Relaxed crystal structures

CaMg2(PO4)2 (P-3), relaxed in r2SCAN:
{"group": "P-3", "cell": {"a": 5.152, "c": 7.576}, "sites": [["Ca", "1a", 0, 0, 0], ["Mg", "2d", "1/3", "2/3", 0.2958], ["P", "2d", "1/3", "2/3", 0.7439], ["O", "2d", "1/3", "2/3", 0.5448], ["O", "6g", 0.0411, 0.3946, 0.8137]]}
